Relaxed structures: ZnSe/MgSe on Zn0.6875Cd0.3125Se(001)

Each layer is strained to the substrate's lattice, and an alloy is one quasirandom cell.

Bulk ZnSe, strained in its (001) plane (ZnSe), relaxed in r2SCAN+rVV10:
{"group": "I-4m2", "cell": {"a": 4.097, "c": 5.462}, "sites": [["Se", "2d", 0, 0.5, 0.75], ["Zn", "2a", 0, 0, 0]]}

Bulk MgSe, strained in its (001) plane (MgSe), relaxed in r2SCAN+rVV10:
{"group": "I-4m2", "cell": {"a": 4.097, "c": 6.107}, "sites": [["Mg", "2d", 0, 0.5, 0.75], ["Se", "2b", 0, 0, 0.5]]}

A superlattice of the two layers (6 Mg, 12 Se and 6 Zn atoms), relaxed in r2SCAN:
24
Lattice="4.097 0 0 0 4.097 0 0 0 34.7059" pbc="T T T"
Zn 0 0 0.623
Se 2.048 0 1.994
Zn 2.049 2.048 3.364
Se 0 2.048 4.735
Zn 0 0 6.106
Se 2.049 0 7.478
Zn 2.049 2.048 8.851
Se 0 2.048 10.219
Zn 0 0 11.588
Se 2.049 0 12.953
Zn 2.049 2.049 14.32
Se 0 2.049 15.694
Mg 0 0 17.212
Se 2.048 0 18.73
Mg 2.048 2.049 20.249
Se 0 2.049 21.77
Mg 0 0 23.291
Se 2.048 0 24.812
Mg 2.048 2.049 26.335
Se 0 2.049 27.858
Mg 0 0 29.382
Se 2.048 0 30.906
Mg 2.048 2.048 32.43
Se 0 2.048 33.952
